Relaxed structures from a DFT study of a C dangling bond (backed by three Si) near the interface of Al2O3 on 4H-SiC(0001)

They can include metastable forms and reference structures, such as a clean host or a free molecule. Learned potentials proposed many of the starting structures, and made any amorphous part.

A reaction's end (Al50C75H4O81Si75), relaxed in HSE06:
285
Lattice="11.0974 0 0 -0.4268 11.0892 0 0.2194 0.2714 24.2736" pbc="T T T"
C 8.197 0.772 0.128
C 10.337 3.11 0.215
C 7.317 3.715 0.204
C 4.301 4.426 0.186
C 6.521 6.628 0.223
C 8.7 8.859 0.245
C 5.601 9.612 0.194
C 0.07 0.054 0.272
C 5.189 1.503 0.322
C 9.538 5.86 0.299
C 3.442 7.509 0.309
C 0.508 8.178 0.317
C 2.603 10.475 0.271
C 2.227 2.333 0.367
C 1.327 5.252 0.43
Si 6.503 0.254 0.816
Si 0.454 1.85 0.829
Si 8.639 2.519 0.781
Si 7.821 5.416 0.848
Si 4.773 6.172 0.771
Si 6.91 8.37 0.796
Si 5.627 3.256 0.853
Si 9.9 7.554 0.909
Si 3.94 9.203 0.916
Si 0.911 9.926 0.926
Si 9.018 10.642 0.854
Si 3.504 1.07 0.985
Si 2.656 4.042 1.012
Si 1.781 6.963 1.024
Si 10.72 4.72 1.108
C 6.487 0.28 2.73
C 8.616 2.503 2.723
C 4.756 6.21 2.711
C 6.925 8.417 2.713
C 9.038 10.64 2.749
C 3.489 1.043 2.83
C 0.506 1.779 2.751
C 5.622 3.252 2.756
C 7.761 5.449 2.764
C 9.914 7.669 2.793
C 3.909 9.194 2.788
C 0.937 9.905 2.794
C 2.639 4.008 2.86
C 10.752 4.717 2.93
C 1.784 6.953 2.867
Si 1.769 0.549 3.418
Si 9.887 1.284 3.381
Si 6.914 2.013 3.365
Si 3.934 2.773 3.44
Si 9.017 4.215 3.432
Si 6.05 4.982 3.377
Si 8.187 7.175 3.387
Si 5.207 7.931 3.363
Si 2.216 8.686 3.447
Si 10.311 9.406 3.4
Si 7.333 10.141 3.375
Si 4.363 10.9 3.419
Si 0.933 3.481 3.468
Si 3.082 5.73 3.45
Si 0.073 6.453 3.485
C 1.775 0.542 5.306
C 9.889 1.284 5.287
C 6.9 2.015 5.274
C 3.922 2.762 5.321
C 0.934 3.487 5.344
C 9.023 4.227 5.32
C 6.042 4.983 5.282
C 3.068 5.722 5.331
C 8.18 7.194 5.287
C 5.194 7.934 5.272
C 2.21 8.678 5.326
C 10.315 9.416 5.293
C 7.327 10.147 5.275
C 4.344 10.894 5.304
C 0.073 6.459 5.353
Si 6.478 0.292 5.912
Si 3.486 1.034 5.927
Si 0.496 1.766 5.939
Si 8.598 2.506 5.923
Si 5.634 3.258 5.917
Si 2.64 3.992 5.948
Si 10.737 4.723 5.945
Si 7.749 5.471 5.919
Si 4.776 6.215 5.93
Si 9.882 7.695 5.93
Si 6.899 8.425 5.911
Si 3.921 9.168 5.93
Si 0.923 9.905 5.932
Si 9.03 10.648 5.909
Si 1.784 6.95 5.955
C 6.464 0.289 7.797
C 3.481 1.036 7.809
C 0.497 1.766 7.821
C 8.59 2.509 7.813
C 5.631 3.262 7.806
C 2.635 3.993 7.83
C 10.736 4.726 7.827
C 7.754 5.48 7.802
C 4.77 6.216 7.818
C 1.779 6.942 7.834
C 9.88 7.7 7.805
C 6.89 8.428 7.801
C 3.909 9.168 7.821
C 0.924 9.898 7.815
C 9.024 10.652 7.797
Si 8.157 0.782 8.435
Si 5.194 1.533 8.422
Si 2.208 2.267 8.45
Si 10.3 2.993 8.434
Si 4.347 4.488 8.442
Si 9.457 5.979 8.441
Si 0.49 8.171 8.45
Si 8.593 8.926 8.434
Si 10.738 11.125 8.433
Si 7.331 3.771 8.453
Si 1.347 5.215 8.462
Si 6.48 6.702 8.452
Si 3.485 7.443 8.457
Si 5.615 9.656 8.457
Si 2.627 10.406 8.451
C 8.128 0.779 10.331
C 5.188 1.548 10.294
C 10.282 2.981 10.312
C 4.343 4.483 10.337
C 9.471 5.997 10.312
C 6.481 6.698 10.334
C 0.495 8.159 10.341
C 8.584 8.935 10.31
C 10.738 11.113 10.314
C 2.209 2.276 10.359
C 7.335 3.794 10.37
C 1.341 5.2 10.366
C 3.47 7.438 10.352
C 5.597 9.651 10.361
C 2.621 10.421 10.354
Si 0.484 1.757 10.899
Si 8.567 2.499 10.893
Si 5.634 3.261 10.92
Si 2.639 4 10.946
Si 10.7 4.719 10.937
Si 4.779 6.216 10.942
Si 0.916 9.879 10.945
Si 9.007 10.654 10.899
Si 6.412 0.291 10.976
Si 3.5 1.063 10.957
Si 7.801 5.54 11.028
Si 1.764 6.917 10.963
Si 9.868 7.721 10.952
Si 6.885 8.418 10.987
Si 3.888 9.162 10.954
H 0.501 1.714 12.375
H 4.752 6.189 12.432
O 10.586 4.645 12.518
O 9.075 10.739 12.533
O 6.176 0.348 12.605
O 3.638 1.158 12.635
O 8.446 2.442 12.558
O 5.617 3.188 12.597
O 2.789 4.019 12.629
O 1.837 6.873 12.626
O 9.752 7.902 12.604
O 6.915 8.281 12.583
O 3.756 9.256 12.604
O 0.887 9.686 12.588
O 8.014 5.706 12.657
Al 8.119 7.43 13.538
Al 4.244 10.826 13.468
Al 4.025 2.911 13.558
Al 9.36 4.096 13.648
Al 9.552 1.05 13.745
Al 6.904 2.369 13.746
Al 2 8.489 13.664
Al 10.154 9.447 13.671
Al 2.54 5.416 13.934
O 10.317 2.616 14.155
O 10.463 11.123 14.406
O 7.94 1.04 14.597
O 7.733 3.778 14.577
O 8.688 8.916 14.592
O 2.701 10.131 14.588
O 5.115 1.956 14.657
O 3.912 4.39 14.743
O 2.854 7.078 14.728
O 0.464 8.787 14.76
O 2.007 1.66 14.903
Al 1.074 11.035 14.866
O 1.253 4.544 14.964
O 9.762 5.231 15.029
Al 0.695 2.795 15.075
O 5.133 10.445 15.111
O 7.627 6.831 15.221
Al 7.966 5.151 15.687
Al 6.633 11.206 15.757
Al 0.123 5.491 15.972
Al 3.8 9.614 16.047
Al 8.122 8.411 16.189
Al 4.679 1.409 16.273
Al 4.395 4.393 16.438
Al 2.805 7.163 16.484
O 0.937 6.905 16.605
Al 0.356 8.635 16.58
O 0.564 10.667 16.616
O 10.957 2.408 16.67
O 6.176 4.372 16.766
O 4.497 8.009 16.814
O 2.284 8.883 16.849
O 6.352 1.389 16.897
O 7.335 10.045 16.868
O 3.457 11.106 17.015
O 9.68 8.498 17.117
O 3.973 2.786 17.182
O 8.863 5.077 17.289
O 3.204 5.539 17.287
Al 0.235 0.943 17.56
O 0.312 4.731 17.638
Al 6.821 2.957 17.69
O 7.255 7.485 17.677
Al 10.017 3.586 17.771
Al 1.91 10.443 17.85
O 8.505 2.638 18.07
Al 5.598 7.805 18.186
Al 8.58 6.487 18.312
O 1.829 1.071 18.383
Al 1.83 5.179 18.442
Al 3.192 2.146 18.644
O 0.546 9.063 18.63
Al 7.072 10.362 18.639
O 9.65 11.274 18.55
Al 9.855 9.074 18.913
O 5.511 9.505 18.878
O 10.564 2.704 19.309
O 2.272 3.577 19.284
Al 9.125 1.495 19.402
O 6.12 3.461 19.353
O 9.751 7.255 19.378
O 2.668 9.976 19.355
O 7.331 0.844 19.536
O 4.542 1.191 19.502
O 5.321 6.49 19.5
O 8.159 9.364 19.555
O 8.045 5.535 19.7
O 1.662 6.46 19.701
Al 4.272 10.475 19.683
Al 1.763 8.405 19.822
Al 6.406 5.122 19.928
Al 0.88 2.979 20.286
Al 5.894 2.051 20.447
O 3.344 8.122 20.641
Al 9.31 6.302 20.864
O 10.151 9.704 20.946
O 1.454 1.441 21.101
Al 4.412 6.888 21.058
O 9.576 1.147 21.205
O 0.553 4.328 21.321
Al 8.413 9.228 21.339
O 4.476 10.312 21.448
Al 11.118 0.308 21.496
Al 1.513 5.835 21.465
O 1.319 9.032 21.537
O 4.415 2.565 21.605
O 3.42 5.467 21.595
O 8.176 7.46 21.604
O 10.899 6.826 21.73
O 7.172 2.341 21.788
O 6.361 5.157 21.765
O 5.66 7.874 21.914
O 9.079 4.793 21.951
Al 2.994 9.32 22.049
O 7.213 10.387 21.954
Al 2.976 1.475 22.136
Al 10.867 8.571 22.277
Al 8.231 0.962 22.397
Al 7.594 3.968 22.512
Al 5.72 9.602 22.51
Al 3.966 4.083 22.625
Al 6.873 6.788 22.566
Al 10.607 4.807 22.925
O 2.731 10.974 23.042
O 9.305 9.087 23.101
O -0.071 11.201 23.136
O 2.635 2.848 23.193
O 3.423 8.055 23.188
O 1.273 5.482 23.284
H 5.382 1.773 23.502
H 1.157 8.249 23.595
